Relaxed surfaces of Na5C2N7 (I4/mmm)

Miller indices refer to the conventional cell with roughly a = 7.2 Å, c = 7.3 Å. A slab's termination, or an adsorbate's site, needn't be the most stable one. Unless it was free, the lattice is the bulk crystal's, which may come from another functional.

A (001) slab (6 C, 21 N and 15 Na atoms), relaxed in r2SCAN:
42
Lattice="7.1775 0 0 0 7.1775 0 0 0 25.4726" pbc="T T F"
N 0 0 7.804
Na 5.49 1.687 7.886
Na 1.687 5.49 7.886
N 0 0 8.982
Na 3.589 3.589 9.22
C 3.589 0 9.267
N 3.709 1.226 9.278
N 5.952 3.468 9.278
C 0 3.589 9.267
N 1.226 3.709 9.278
N 3.468 5.952 9.278
N 0 0 10.158
Na 1.784 1.784 10.867
Na 5.393 5.393 10.867
Na 5.383 1.795 11.066
Na 1.795 5.383 11.066
N 3.589 3.589 11.566
Na 0 0 12.736
N 2.356 0 12.736
C 3.589 0 12.736
N 4.822 0 12.736
N 0 2.356 12.736
C 0 3.589 12.736
N 3.589 3.589 12.736
N 0 4.822 12.736
N 3.589 3.589 13.907
Na 1.795 1.795 14.406
Na 5.383 5.383 14.406
Na 5.393 1.784 14.605
Na 1.784 5.393 14.605
N 0 0 15.314
C 3.589 0 16.205
N 3.468 1.226 16.195
N 1.226 3.468 16.195
C 0 3.589 16.205
N 5.952 3.709 16.195
N 3.709 5.952 16.195
Na 3.589 3.589 16.253
N 0 0 16.491
Na 1.687 1.687 17.587
Na 5.49 5.49 17.587
N 0 0 17.668

A (001) slab (6 C, 21 N and 15 Na atoms), relaxed in r2SCAN with the first 14 atoms held:
42
Lattice="7.1775 0 0 0 7.1775 0 0 0 26.6438" pbc="T T F"
N 0 0 12.132
Na 1.794 1.794 12.736
Na 5.383 1.794 12.736
Na 1.794 5.383 12.736
Na 5.383 5.383 12.736
N 3.589 3.589 13.34
Na 0 0 14.512
N 2.356 0 14.512
C 3.589 0 14.512
N 4.821 0 14.512
N 0 2.356 14.512
C 0 3.589 14.512
N 3.589 3.589 14.512
N 0 4.821 14.512
Na 0 0 6.926
C 3.589 0 7.647
C 0 3.589 7.647
N 2.359 0 7.671
N 4.818 0 7.671
N 0 2.359 7.671
N 0 4.818 7.671
Na 1.707 1.707 9.094
Na 5.471 1.707 9.094
Na 1.707 5.471 9.094
Na 5.471 5.471 9.094
N 0 0 9.791
N 0 0 10.951
C 3.589 0 11.038
N 3.589 1.234 11.05
C 0 3.589 11.038
N 1.234 3.589 11.05
Na 3.589 3.589 10.95
N 5.943 3.589 11.05
N 3.589 5.943 11.05
N 3.589 3.589 15.703
Na 1.699 1.699 16.12
Na 5.478 1.699 16.12
Na 1.699 5.478 16.12
Na 5.478 5.478 16.12
N 0 0 16.987
N 0 0 18.207
N 0 0 19.352

A (100) slab (6 C, 21 N and 15 Na atoms), relaxed in r2SCAN:
42
Lattice="7.1017 0 0 0 7.1775 0 0 0 25.5862" pbc="T T F"
Na 1.769 2.261 7.783
Na 5.333 4.916 7.783
N 3.551 3.589 7.919
N 3.551 0 8.995
N 2.399 0.219 9.005
N 4.702 6.958 9.005
C 3.551 3.589 9.149
Na 0 0 9.284
N 0.054 2.358 9.341
C 0 3.589 9.338
N 7.048 4.82 9.341
N 3.551 3.589 10.39
Na 5.285 1.819 10.922
Na 1.817 5.358 10.922
Na 1.799 1.778 11.064
Na 5.303 5.399 11.064
N 0 0 11.562
C 0 0 12.793
C 3.551 0 12.793
N 3.551 1.233 12.793
N 0 3.589 12.793
N 1.171 3.589 12.793
Na 3.551 3.589 12.793
N 5.931 3.589 12.793
N 3.551 5.945 12.793
N 0 0 14.024
Na 5.303 1.778 14.522
Na 1.799 5.399 14.522
Na 1.817 1.819 14.665
Na 5.285 5.358 14.665
N 3.551 3.589 15.196
N 7.048 2.358 16.245
C 0 3.589 16.248
N 0.054 4.82 16.245
Na 0 0 16.303
C 3.551 3.589 16.437
N 3.551 0 16.592
N 4.702 0.219 16.581
N 2.399 6.958 16.581
N 3.551 3.589 17.667
Na 5.333 2.261 17.803
Na 1.769 4.916 17.803

A (101) slab (6 C, 21 N and 15 Na atoms), relaxed in r2SCAN with the first 14 atoms held:
42
Lattice="6.1941 0 0 2.0356 5.85 0 0 0 28.3076" pbc="T T F"
Na 0.087 0.062 12.458
Na 3.184 0.062 12.458
N 4.916 1.982 12.458
Na 1.105 2.987 12.458
C 4.202 2.987 12.458
N 3.488 3.992 12.458
N 1.452 1.032 14.115
N 6.953 4.942 14.15
C 2.167 1.54 14.982
Na 5.264 1.54 14.982
Na 3.184 4.465 14.982
N 6.281 4.465 14.982
N 2.881 2.048 15.849
N 5.61 3.988 15.815
Na 4.181 2.972 7.373
C 0.037 0.026 7.458
N 5.515 1.034 7.478
N 2.789 4.869 7.478
Na 7.199 3.03 7.561
Na 5.228 5.803 7.561
N 2.743 1.95 8.946
N 5.511 3.918 9.012
N 2.097 1.49 9.82
C 6.239 4.435 9.875
Na 5.194 1.524 10
Na 3.146 4.405 10
N 1.456 1.035 10.682
N 6.957 4.946 10.724
C 0.15 0.106 17.393
N 5.629 1.11 17.388
N 2.899 4.951 17.388
Na 3.23 0.121 17.634
Na 1.176 3.011 17.634
Na 4.215 2.996 17.56
N 5.534 3.934 19.197
N 2.897 2.06 19.292
C 6.39 4.542 19.87
Na 5.378 1.57 20.04
Na 3.25 4.563 20.04
N 2.189 1.556 20.108
N 7.235 5.143 20.499
N 1.495 1.063 20.895

A (301) slab (10 C, 35 N and 25 Na atoms), relaxed in r2SCAN with the first 36 atoms held:
70
Lattice="7.1775 0 0 3.5887 11.2408 0 0 0 28.4583" pbc="T T F"
N 1.233 2.219 11.945
Na 3.589 2.219 11.945
N 5.945 2.219 11.945
C 7.177 2.219 11.945
N 7.177 5.978 11.91
Na 5.383 7.84 11.945
Na 8.972 7.84 11.945
N 3.589 9.702 11.979
N 3.589 4.474 12.704
N 3.589 5.584 13.078
C 7.177 5.584 13.078
Na 5.383 11.205 13.078
Na 8.972 11.205 13.078
N 3.589 6.694 13.452
N 3.589 1.467 14.177
Na 1.794 3.329 14.212
Na 5.383 3.329 14.212
N 7.177 5.191 14.246
Na 3.589 8.949 14.212
N 5.945 8.949 14.212
C 7.177 8.949 14.212
N 8.41 8.949 14.212
N 3.589 11.204 14.972
C 3.589 1.074 15.346
N 7.177 1.074 15.346
Na 5.383 6.694 15.346
Na 8.972 6.694 15.346
N 7.177 2.184 15.719
N 3.589 8.197 16.445
N 3.589 0.68 16.514
N 2.356 4.439 16.479
C 3.589 4.439 16.479
N 4.821 4.439 16.479
Na 7.177 4.439 16.479
Na 5.383 10.059 16.479
Na 8.972 10.059 16.479
Na 0 0.001 7.16
C 7.177 10.812 7.519
N 5.942 10.808 7.552
N 8.413 10.808 7.552
N 7.177 2.097 8.288
N 7.177 3.197 8.692
Na 5.249 8.875 8.669
Na 9.106 8.875 8.669
N 7.177 4.286 9.119
Na 1.635 0.772 9.532
Na 5.542 0.772 9.532
N 3.589 10.284 9.585
Na 7.177 6.565 9.66
N 2.355 6.749 9.769
C 3.589 6.741 9.753
N 4.823 6.749 9.769
N 7.177 8.977 10.344
N 7.177 10.108 10.647
C 3.589 9.989 10.788
N 3.589 0.001 10.956
Na 1.646 4.604 10.965
Na 5.532 4.604 10.965
N 7.177 6.783 17.146
C 3.589 7.575 17.534
N 7.177 7.927 17.461
Na 1.965 2.166 17.575
Na 5.213 2.166 17.575
N 7.177 9.05 17.762
N 3.589 6.951 18.576
N 7.177 1.646 18.689
Na 5.451 5.616 18.727
Na 8.904 5.616 18.727
C 7.177 2.861 18.888
N 7.177 4.099 18.977
